Relaxed surfaces of Mg13Cu15Be5 (P3m1)

Miller indices refer to the conventional cell with roughly a = 5.0 Å, c = 21.9 Å. A slab's termination, or an adsorbate's site, needn't be the most stable one. Unless it was free, the lattice is the bulk crystal's, which may come from another functional.

A (0001) slab (5 Be, 15 Cu and 13 Mg atoms), relaxed in r2SCAN with the first 18 atoms held:
33
Lattice="4.9519 0 0 -2.476 4.2885 0 0 0 34.3024" pbc="T T F"
Mg 2.476 1.429 5.999
Mg 0 2.859 5.959
Mg 0 0 6.929
Cu -1.235 2.146 8.356
Cu 1.235 2.146 8.356
Cu 0 4.285 8.356
Mg 0 0 9.809
Be 0 2.859 10.216
Mg 2.476 1.429 10.672
Cu 0 1.431 12.115
Cu -1.236 3.573 12.115
Cu 1.236 3.573 12.115
Mg 2.476 1.429 13.535
Be 0 0 13.997
Mg 0 2.859 14.463
Cu 1.237 0.714 15.885
Cu 3.715 0.714 15.885
Cu 2.476 2.86 15.885
Mg 0 2.859 17.332
Be 2.476 1.429 17.759
Mg 0 0 18.249
Cu 2.476 0.005 19.67
Cu 1.242 2.142 19.67
Cu 3.71 2.142 19.67
Mg 0 0 21.102
Be 2.476 1.429 21.553
Mg 0 2.859 22.015
Cu 1.239 0.715 23.435
Cu 3.713 0.715 23.435
Cu 2.476 2.858 23.435
Mg 0 2.859 24.926
Be 2.476 1.429 25.214
Mg 0 0 25.761

A (0001) slab with Cl added as an adsorbate (15 Be, 1 Cl, 45 Cu and 39 Mg atoms), relaxed in r2SCAN with the first 54 atoms held:
100
Lattice="0 8.577 0 -7.4279 4.2885 0 0 0 34.3024" pbc="T T F"
Mg -2.476 1.429 5.999
Mg -4.952 2.859 5.959
Mg 0 2.859 5.959
Mg -4.952 5.718 5.999
Mg 0 5.718 5.999
Mg -2.476 7.147 5.959
Mg 0 0 6.929
Mg -2.476 4.288 6.929
Mg -4.952 8.577 6.929
Cu -3.717 2.146 8.356
Cu -1.235 2.146 8.356
Cu -4.952 4.285 8.356
Cu 0 4.285 8.356
Cu -6.193 6.435 8.356
Cu -3.711 6.435 8.356
Cu -1.241 6.435 8.356
Cu -2.476 8.573 8.356
Cu -6.187 10.723 8.356
Mg 0 0 9.809
Mg -2.476 4.288 9.809
Mg -4.952 8.577 9.809
Be -4.952 2.859 10.216
Be 0 2.859 10.216
Be -2.476 7.147 10.216
Mg -2.476 1.429 10.672
Mg -4.952 5.718 10.672
Mg 0 5.718 10.672
Cu 0 1.431 12.115
Cu -6.188 3.573 12.115
Cu -3.716 3.573 12.115
Cu -1.236 3.573 12.115
Cu -2.476 5.72 12.115
Cu -6.191 7.861 12.115
Cu -3.712 7.861 12.115
Cu -1.24 7.861 12.115
Cu -4.952 10.008 12.115
Mg -2.476 1.429 13.535
Mg -4.952 5.718 13.535
Mg 0 5.718 13.535
Be 0 0 13.997
Be -2.476 4.288 13.997
Be -4.952 8.577 13.997
Mg -4.952 2.859 14.463
Mg 0 2.859 14.463
Mg -2.476 7.147 14.463
Cu -1.237 0.714 15.885
Cu -2.476 2.86 15.885
Cu -6.191 5.003 15.885
Cu -3.713 5.003 15.885
Cu -1.239 5.003 15.885
Cu -4.952 7.149 15.885
Cu 0 7.149 15.885
Cu -6.189 9.291 15.885
Cu -3.715 9.291 15.885
Mg -7.425 7.144 17.323
Mg -2.474 7.144 17.32
Mg -4.951 11.433 17.324
Be -2.472 1.431 17.748
Be -4.945 5.721 17.759
Be -7.427 10.01 17.759
Mg -2.474 4.288 18.248
Mg -4.95 8.575 18.243
Mg -7.424 12.862 18.242
Cu -3.701 2.136 19.646
Cu -1.24 2.137 19.648
Cu -4.948 4.292 19.648
Cu -7.423 8.578 19.648
Cu -2.471 8.578 19.642
Cu -6.18 6.424 19.655
Cu -3.712 6.432 19.667
Cu -1.23 6.431 19.66
Cu -6.191 10.714 19.658
Mg -2.469 4.284 21.099
Mg -4.929 8.579 21.095
Mg -0.01 8.581 21.093
Be -4.936 5.701 21.538
Be -0.007 5.7 21.534
Be -2.466 9.992 21.549
Mg -4.94 2.856 21.965
Mg -0.001 2.854 21.97
Mg -2.465 7.148 22.003
Cu -6.186 5.003 23.391
Cu -3.709 4.981 23.445
Cu -1.225 4.979 23.448
Cu -4.926 7.139 23.381
Cu -0.003 7.138 23.373
Cu -6.178 9.288 23.384
Cu -1.225 0.735 23.505
Cu -2.468 2.858 23.454
Cu -3.707 9.312 23.503
Mg -7.381 7.145 24.819
Mg -4.97 11.425 24.812
Mg -2.466 7.178 24.883
Be -4.961 5.72 25.193
Be -7.4 10.011 25.183
Be -2.467 1.426 25.284
Mg -5.015 8.517 25.724
Mg -7.329 12.786 25.721
Mg -2.472 4.433 25.778
Cl -2.249 2.379 27.116

A (0001) slab with Cl added as an adsorbate (15 Be, 1 Cl, 45 Cu and 39 Mg atoms), relaxed in r2SCAN with the first 54 atoms held:
100
Lattice="0 8.577 0 -7.4279 4.2885 0 0 0 34.3024" pbc="T T F"
Mg -2.476 1.429 5.999
Mg -4.952 2.859 5.959
Mg 0 2.859 5.959
Mg -4.952 5.718 5.999
Mg 0 5.718 5.999
Mg -2.476 7.147 5.959
Mg 0 0 6.929
Mg -2.476 4.288 6.929
Mg -4.952 8.577 6.929
Cu -3.717 2.146 8.356
Cu -1.235 2.146 8.356
Cu -4.952 4.285 8.356
Cu 0 4.285 8.356
Cu -6.193 6.435 8.356
Cu -3.711 6.435 8.356
Cu -1.241 6.435 8.356
Cu -2.476 8.573 8.356
Cu -6.187 10.723 8.356
Mg 0 0 9.809
Mg -2.476 4.288 9.809
Mg -4.952 8.577 9.809
Be -4.952 2.859 10.216
Be 0 2.859 10.216
Be -2.476 7.147 10.216
Mg -2.476 1.429 10.672
Mg -4.952 5.718 10.672
Mg 0 5.718 10.672
Cu 0 1.431 12.115
Cu -6.188 3.573 12.115
Cu -3.716 3.573 12.115
Cu -1.236 3.573 12.115
Cu -2.476 5.72 12.115
Cu -6.191 7.861 12.115
Cu -3.712 7.861 12.115
Cu -1.24 7.861 12.115
Cu -4.952 10.008 12.115
Mg -2.476 1.429 13.535
Mg -4.952 5.718 13.535
Mg 0 5.718 13.535
Be 0 0 13.997
Be -2.476 4.288 13.997
Be -4.952 8.577 13.997
Mg -4.952 2.859 14.463
Mg 0 2.859 14.463
Mg -2.476 7.147 14.463
Cu -1.237 0.714 15.885
Cu -2.476 2.86 15.885
Cu -6.191 5.003 15.885
Cu -3.713 5.003 15.885
Cu -1.239 5.003 15.885
Cu -4.952 7.149 15.885
Cu 0 7.149 15.885
Cu -6.189 9.291 15.885
Cu -3.715 9.291 15.885
Mg -0.002 2.858 17.32
Mg -2.479 7.144 17.323
Mg -4.956 11.435 17.323
Be -2.472 1.432 17.749
Be -4.948 5.72 17.757
Be -7.424 10.009 17.757
Mg -2.478 4.29 18.241
Mg -4.952 8.577 18.245
Mg 0 8.574 18.241
Cu -1.246 2.14 19.646
Cu -4.954 4.294 19.649
Cu -1.234 6.428 19.649
Cu -2.479 8.58 19.643
Cu -3.712 10.717 19.643
Cu -0.004 4.291 19.65
Cu -6.19 6.428 19.65
Cu -3.721 6.43 19.667
Cu -6.196 10.716 19.667
Mg -2.478 4.283 21.087
Mg -4.949 8.578 21.099
Mg -0.006 8.578 21.087
Be -4.968 5.708 21.541
Be -0.016 5.709 21.541
Be -2.479 10.005 21.527
Mg -4.957 2.866 21.985
Mg -0.013 2.852 21.978
Mg -2.472 7.139 21.985
Cu -1.242 0.717 23.438
Cu -2.476 2.854 23.438
Cu -6.208 5.02 23.433
Cu -3.72 4.99 23.401
Cu -1.232 4.979 23.433
Cu -4.941 7.145 23.401
Cu -0.015 7.149 23.401
Cu -6.187 9.303 23.401
Cu -3.707 9.296 23.456
Mg -7.377 7.177 24.829
Mg -2.479 7.149 24.862
Mg -4.952 11.433 24.862
Be -4.944 5.712 25.19
Be -0.002 5.728 25.19
Be -2.487 10 25.222
Mg -2.488 4.381 25.735
Mg -4.973 8.565 25.725
Mg -7.354 12.809 25.735
Cl -1.42 2.039 26.927

A (0001) slab with Cl added as an adsorbate (15 Be, 1 Cl, 45 Cu and 39 Mg atoms), relaxed in r2SCAN with the first 54 atoms held:
100
Lattice="0 8.577 0 -7.4279 4.2885 0 0 0 34.3024" pbc="T T F"
Mg 0 0 6.059
Mg -2.476 4.288 6.059
Mg -4.952 8.577 6.059
Be -2.476 1.429 6.602
Be -4.952 5.718 6.602
Be 0 5.718 6.602
Mg -4.952 2.859 6.909
Mg 0 2.859 6.909
Mg -2.476 7.147 6.909
Cu -1.238 0.715 8.382
Cu -2.476 2.859 8.382
Cu -6.19 5.003 8.382
Cu -3.714 5.003 8.382
Cu -1.238 5.003 8.382
Cu -4.952 7.147 8.382
Cu 0 7.147 8.382
Cu -6.19 9.292 8.382
Cu -3.714 9.292 8.382
Mg -4.952 2.859 9.836
Mg 0 2.859 9.836
Mg -2.476 7.147 9.836
Be -2.476 1.429 10.251
Be -4.952 5.718 10.251
Be 0 5.718 10.251
Mg 0 0 10.71
Mg -2.476 4.288 10.71
Mg -4.952 8.577 10.71
Cu -3.709 2.141 12.15
Cu -1.243 2.141 12.15
Cu -4.952 4.295 12.15
Cu 0 4.295 12.15
Cu -6.185 6.43 12.15
Cu -3.719 6.43 12.15
Cu -1.233 6.43 12.15
Cu -2.476 8.583 12.15
Cu -6.195 10.718 12.15
Mg 0 0 13.564
Mg -2.476 4.288 13.564
Mg -4.952 8.577 13.564
Be -2.476 1.429 14.049
Be -4.952 5.718 14.049
Be 0 5.718 14.049
Mg -4.952 2.859 14.479
Mg 0 2.859 14.479
Mg -2.476 7.147 14.479
Cu -1.237 0.714 15.918
Cu -2.476 2.86 15.918
Cu -6.191 5.003 15.918
Cu -3.713 5.003 15.918
Cu -1.239 5.003 15.918
Cu -4.952 7.149 15.918
Cu 0 7.149 15.918
Cu -6.189 9.291 15.918
Cu -3.715 9.291 15.918
Mg -2.476 7.148 17.332
Mg -7.426 7.152 17.334
Mg -4.955 11.433 17.334
Be -2.475 4.29 17.805
Be -4.952 8.577 17.805
Be -0.001 8.576 17.805
Mg -4.952 5.719 18.258
Mg -7.427 10.006 18.271
Mg -2.477 10.006 18.258
Cu -0.002 1.433 19.676
Cu -3.718 3.574 19.676
Cu -1.235 3.576 19.677
Cu -2.474 5.721 19.676
Cu -6.188 7.863 19.691
Cu -3.712 7.861 19.682
Cu -1.239 7.859 19.676
Cu -4.952 10.004 19.691
Cu -6.19 12.148 19.677
Mg -4.941 5.729 21.097
Mg -0.002 5.719 21.133
Mg -2.48 9.992 21.097
Be -2.467 7.142 21.581
Be -7.425 7.167 21.556
Be -4.968 11.423 21.556
Mg -2.473 4.293 21.997
Mg -4.947 8.574 22.045
Mg -0.002 8.572 21.997
Cu -1.234 2.141 23.392
Cu -4.947 4.286 23.392
Cu -6.184 6.438 23.397
Cu -3.715 10.713 23.397
Cu -0.006 4.286 23.486
Cu -3.694 6.426 23.479
Cu -1.236 6.432 23.53
Cu -2.46 8.563 23.479
Cu -6.191 10.728 23.486
Mg -7.41 4.301 24.811
Mg -2.478 4.267 24.811
Mg -4.929 8.564 24.905
Mg -2.466 1.448 25.773
Mg -4.905 2.873 25.796
Mg -4.963 5.7 25.773
Mg -7.417 7.1 25.796
Mg -7.383 9.981 25.869
Mg -2.483 7.151 25.965
Cl -1.154 6.384 27.816

A (0001) slab with Cl added as an adsorbate (15 Be, 1 Cl, 45 Cu and 39 Mg atoms), relaxed in r2SCAN with the first 54 atoms held:
100
Lattice="0 8.577 0 -7.4279 4.2885 0 0 0 34.3024" pbc="T T F"
Mg -2.476 1.429 5.999
Mg -4.952 2.859 5.959
Mg 0 2.859 5.959
Mg -4.952 5.718 5.999
Mg 0 5.718 5.999
Mg -2.476 7.147 5.959
Mg 0 0 6.929
Mg -2.476 4.288 6.929
Mg -4.952 8.577 6.929
Cu -3.717 2.146 8.356
Cu -1.235 2.146 8.356
Cu -4.952 4.285 8.356
Cu 0 4.285 8.356
Cu -6.193 6.435 8.356
Cu -3.711 6.435 8.356
Cu -1.241 6.435 8.356
Cu -2.476 8.573 8.356
Cu -6.187 10.723 8.356
Mg 0 0 9.809
Mg -2.476 4.288 9.809
Mg -4.952 8.577 9.809
Be -4.952 2.859 10.216
Be 0 2.859 10.216
Be -2.476 7.147 10.216
Mg -2.476 1.429 10.672
Mg -4.952 5.718 10.672
Mg 0 5.718 10.672
Cu 0 1.431 12.115
Cu -6.188 3.573 12.115
Cu -3.716 3.573 12.115
Cu -1.236 3.573 12.115
Cu -2.476 5.72 12.115
Cu -6.191 7.861 12.115
Cu -3.712 7.861 12.115
Cu -1.24 7.861 12.115
Cu -4.952 10.008 12.115
Mg -2.476 1.429 13.535
Mg -4.952 5.718 13.535
Mg 0 5.718 13.535
Be 0 0 13.997
Be -2.476 4.288 13.997
Be -4.952 8.577 13.997
Mg -4.952 2.859 14.463
Mg 0 2.859 14.463
Mg -2.476 7.147 14.463
Cu -1.237 0.714 15.885
Cu -2.476 2.86 15.885
Cu -6.191 5.003 15.885
Cu -3.713 5.003 15.885
Cu -1.239 5.003 15.885
Cu -4.952 7.149 15.885
Cu 0 7.149 15.885
Cu -6.189 9.291 15.885
Cu -3.715 9.291 15.885
Mg -4.952 2.859 17.321
Mg 0 2.859 17.321
Mg -2.476 7.148 17.321
Be -4.952 5.718 17.746
Be -2.476 1.429 17.761
Be 0 5.718 17.761
Mg 0 0 18.245
Mg -2.476 4.289 18.245
Mg -4.952 8.577 18.245
Cu -4.952 4.296 19.641
Cu -6.183 6.429 19.641
Cu -3.721 6.429 19.641
Cu -1.243 2.143 19.656
Cu -0.001 4.293 19.656
Cu -1.233 6.431 19.656
Cu -2.475 8.582 19.656
Cu -6.193 10.718 19.656
Cu -3.71 10.718 19.656
Mg -7.415 4.296 21.096
Mg -2.489 4.296 21.096
Mg -4.952 8.562 21.096
Be -2.476 1.429 21.536
Be -4.952 5.718 21.542
Be 0 5.718 21.536
Mg -4.952 2.866 21.973
Mg -7.422 7.144 21.973
Mg -2.482 7.144 21.973
Cu -1.231 0.729 23.406
Cu -2.492 2.858 23.406
Cu -1.245 5.018 23.406
Cu -6.199 9.279 23.406
Cu -3.705 9.279 23.406
Cu -7.412 11.435 23.406
Cu -6.189 5.004 23.493
Cu -3.715 5.004 23.493
Cu -4.952 7.146 23.493
Mg -0.029 2.876 24.823
Mg -2.447 7.164 24.823
Mg -4.952 11.403 24.823
Be -2.476 1.429 25.21
Be -4.952 5.718 25.245
Be 0 5.718 25.21
Mg -2.386 4.237 25.74
Mg -0.09 8.525 25.74
Mg -4.952 8.68 25.74
Cl -4.952 5.718 27.227

A (0001) slab with OH added as an adsorbate (15 Be, 45 Cu, 1 H, 39 Mg and 1 O atoms), relaxed in r2SCAN with the first 54 atoms held:
101
Lattice="0 8.577 0 -7.4279 4.2885 0 0 0 34.3024" pbc="T T F"
Mg -2.476 1.429 5.999
Mg -4.952 2.859 5.959
Mg 0 2.859 5.959
Mg -4.952 5.718 5.999
Mg 0 5.718 5.999
Mg -2.476 7.147 5.959
Mg 0 0 6.929
Mg -2.476 4.288 6.929
Mg -4.952 8.577 6.929
Cu -3.717 2.146 8.356
Cu -1.235 2.146 8.356
Cu -4.952 4.285 8.356
Cu 0 4.285 8.356
Cu -6.193 6.435 8.356
Cu -3.711 6.435 8.356
Cu -1.241 6.435 8.356
Cu -2.476 8.573 8.356
Cu -6.187 10.723 8.356
Mg 0 0 9.809
Mg -2.476 4.288 9.809
Mg -4.952 8.577 9.809
Be -4.952 2.859 10.216
Be 0 2.859 10.216
Be -2.476 7.147 10.216
Mg -2.476 1.429 10.672
Mg -4.952 5.718 10.672
Mg 0 5.718 10.672
Cu 0 1.431 12.115
Cu -6.188 3.573 12.115
Cu -3.716 3.573 12.115
Cu -1.236 3.573 12.115
Cu -2.476 5.72 12.115
Cu -6.191 7.861 12.115
Cu -3.712 7.861 12.115
Cu -1.24 7.861 12.115
Cu -4.952 10.008 12.115
Mg -2.476 1.429 13.535
Mg -4.952 5.718 13.535
Mg 0 5.718 13.535
Be 0 0 13.997
Be -2.476 4.288 13.997
Be -4.952 8.577 13.997
Mg -4.952 2.859 14.463
Mg 0 2.859 14.463
Mg -2.476 7.147 14.463
Cu -1.237 0.714 15.885
Cu -2.476 2.86 15.885
Cu -6.191 5.003 15.885
Cu -3.713 5.003 15.885
Cu -1.239 5.003 15.885
Cu -4.952 7.149 15.885
Cu 0 7.149 15.885
Cu -6.189 9.291 15.885
Cu -3.715 9.291 15.885
Mg -0.001 2.86 17.323
Mg -2.478 7.147 17.323
Mg -4.955 11.436 17.32
Be -2.471 1.433 17.75
Be -4.95 5.718 17.759
Be -7.42 10.007 17.76
Mg -0.001 0.001 18.236
Mg -2.478 4.291 18.235
Mg -4.95 8.577 18.246
Cu -3.712 2.146 19.642
Cu -4.952 4.294 19.648
Cu -1.23 6.429 19.644
Cu -2.475 8.587 19.646
Cu -1.244 2.143 19.652
Cu -0.004 4.294 19.659
Cu -6.19 6.433 19.651
Cu -3.721 6.432 19.651
Cu -6.19 10.716 19.666
Mg -7.415 4.281 21.076
Mg -2.475 4.284 21.077
Mg -4.952 8.589 21.103
Be -2.5 1.452 21.518
Be -4.968 5.72 21.525
Be -0.006 5.724 21.552
Mg -4.954 2.87 22.004
Mg -0.007 2.854 22.008
Mg -2.478 7.139 21.957
Cu -1.251 9.278 23.34
Cu -2.468 2.857 23.446
Cu -6.213 5.025 23.435
Cu -3.728 5.001 23.362
Cu -1.229 4.98 23.414
Cu -4.959 7.16 23.399
Cu -0.029 7.154 23.447
Cu -6.177 9.324 23.416
Cu -3.683 9.291 23.503
Mg -2.496 7.153 24.802
Mg -4.913 2.848 24.905
Mg -0.006 2.865 24.93
Be -4.939 5.732 25.169
Be -0.018 5.699 25.224
Be -2.405 1.45 25.271
Mg -2.537 4.467 25.712
Mg -7.335 12.811 25.74
Mg -4.995 8.551 25.751
O -1.164 1.487 26.317
H -1.347 1.758 27.223

A (0001) slab with OH added as an adsorbate (15 Be, 45 Cu, 1 H, 39 Mg and 1 O atoms), relaxed in r2SCAN with the first 54 atoms held:
101
Lattice="0 8.577 0 -7.4279 4.2885 0 0 0 34.3024" pbc="T T F"
Mg -2.476 1.429 5.999
Mg -4.952 2.859 5.959
Mg 0 2.859 5.959
Mg -4.952 5.718 5.999
Mg 0 5.718 5.999
Mg -2.476 7.147 5.959
Mg 0 0 6.929
Mg -2.476 4.288 6.929
Mg -4.952 8.577 6.929
Cu -3.717 2.146 8.356
Cu -1.235 2.146 8.356
Cu -4.952 4.285 8.356
Cu 0 4.285 8.356
Cu -6.193 6.435 8.356
Cu -3.711 6.435 8.356
Cu -1.241 6.435 8.356
Cu -2.476 8.573 8.356
Cu -6.187 10.723 8.356
Mg 0 0 9.809
Mg -2.476 4.288 9.809
Mg -4.952 8.577 9.809
Be -4.952 2.859 10.216
Be 0 2.859 10.216
Be -2.476 7.147 10.216
Mg -2.476 1.429 10.672
Mg -4.952 5.718 10.672
Mg 0 5.718 10.672
Cu 0 1.431 12.115
Cu -6.188 3.573 12.115
Cu -3.716 3.573 12.115
Cu -1.236 3.573 12.115
Cu -2.476 5.72 12.115
Cu -6.191 7.861 12.115
Cu -3.712 7.861 12.115
Cu -1.24 7.861 12.115
Cu -4.952 10.008 12.115
Mg -2.476 1.429 13.535
Mg -4.952 5.718 13.535
Mg 0 5.718 13.535
Be 0 0 13.997
Be -2.476 4.288 13.997
Be -4.952 8.577 13.997
Mg -4.952 2.859 14.463
Mg 0 2.859 14.463
Mg -2.476 7.147 14.463
Cu -1.237 0.714 15.885
Cu -2.476 2.86 15.885
Cu -6.191 5.003 15.885
Cu -3.713 5.003 15.885
Cu -1.239 5.003 15.885
Cu -4.952 7.149 15.885
Cu 0 7.149 15.885
Cu -6.189 9.291 15.885
Cu -3.715 9.291 15.885
Mg -0.001 2.858 17.323
Mg -2.475 7.146 17.323
Mg -4.951 11.433 17.319
Be -4.952 5.721 17.748
Be -2.479 1.434 17.761
Be -7.425 10.011 17.76
Mg -2.476 4.288 18.24
Mg -4.952 8.575 18.239
Mg 0 8.576 18.239
Cu -4.952 4.289 19.64
Cu -6.182 6.427 19.646
Cu -3.722 6.427 19.646
Cu -7.427 8.581 19.646
Cu -2.476 8.582 19.645
Cu -3.709 2.145 19.661
Cu -1.241 2.137 19.652
Cu -1.233 6.425 19.651
Cu -6.193 10.722 19.66
Mg -7.415 4.287 21.089
Mg -2.488 4.287 21.092
Mg -4.951 8.589 21.082
Be -4.952 5.686 21.525
Be -7.417 9.993 21.536
Be -2.484 9.994 21.538
Mg -7.424 7.145 21.965
Mg -2.477 7.146 21.961
Mg -4.952 11.433 22.009
Cu -1.228 0.719 23.391
Cu -2.504 2.85 23.383
Cu -1.246 5.004 23.39
Cu -4.949 7.143 23.368
Cu -7.4 11.426 23.378
Cu -6.186 5.03 23.499
Cu -3.717 5.032 23.505
Cu -6.196 9.256 23.453
Cu -3.706 9.257 23.453
Mg -0.042 2.851 24.815
Mg -2.431 7.138 24.805
Mg -4.952 2.895 24.906
Be -2.457 1.426 25.2
Be -0.017 5.716 25.195
Be -4.956 5.766 25.309
Mg -2.388 4.217 25.733
Mg -0.092 8.496 25.729
Mg -4.95 8.686 25.773
O -5.015 6.809 26.495
H -5.037 6.486 27.399
